Relaxed structures from a DFT study of a free-standing (110) film of 4 cation layers cut from rutile (P42/mnm) TiO2; at +2% biaxial strain, bare

They can include metastable forms, forms that only their symmetry keeps from distorting, and reference structures, such as a clean host or a free molecule. Many lattices were held, and may come from another functional. Learned potentials proposed many of the starting structures, and made any amorphous part.

A bulk crystal (TiO2), relaxed in r2SCAN+rVV10 with the lattice of the film's plane held:
{"group": "Cmmm", "cell": {"a": 6.436, "b": 6.612, "c": 3.01}, "sites": [["O", "4g", 0.1942, 0.5, 0], ["O", "4j", 0, 0.1946, 0.5], ["Ti", "2a", 0, 0, 0], ["Ti", "2c", 0, 0.5, 0.5]]}

A film (16 O and 8 Ti atoms), relaxed in r2SCAN+rVV10:
24
Lattice="3.0097 0 0 0 6.6122 0 0 0 26.3" pbc="T T F"
O 0.002 3.277 7.023
Ti 1.506 3.259 8.054
O 1.507 1.212 8.163
O 1.507 5.346 8.173
Ti 0.001 6.574 8.487
O 0.002 3.281 9.531
O 0.002 6.596 10.272
Ti 0.003 3.384 11.335
O 1.507 1.984 11.532
O 1.507 4.569 11.508
Ti 1.507 0.124 11.679
O 0.003 6.604 12.792
O 0.003 3.304 13.508
Ti 1.507 3.436 14.621
O 1.508 1.268 14.789
O 1.508 5.296 14.771
Ti 0.004 0.084 14.964
O 0.003 3.296 16.028
O 0.004 6.598 16.769
Ti 0.004 3.279 17.813
O 1.51 2.051 18.129
O 1.509 4.53 18.136
Ti 1.51 6.576 18.246
O 0.005 6.595 19.277
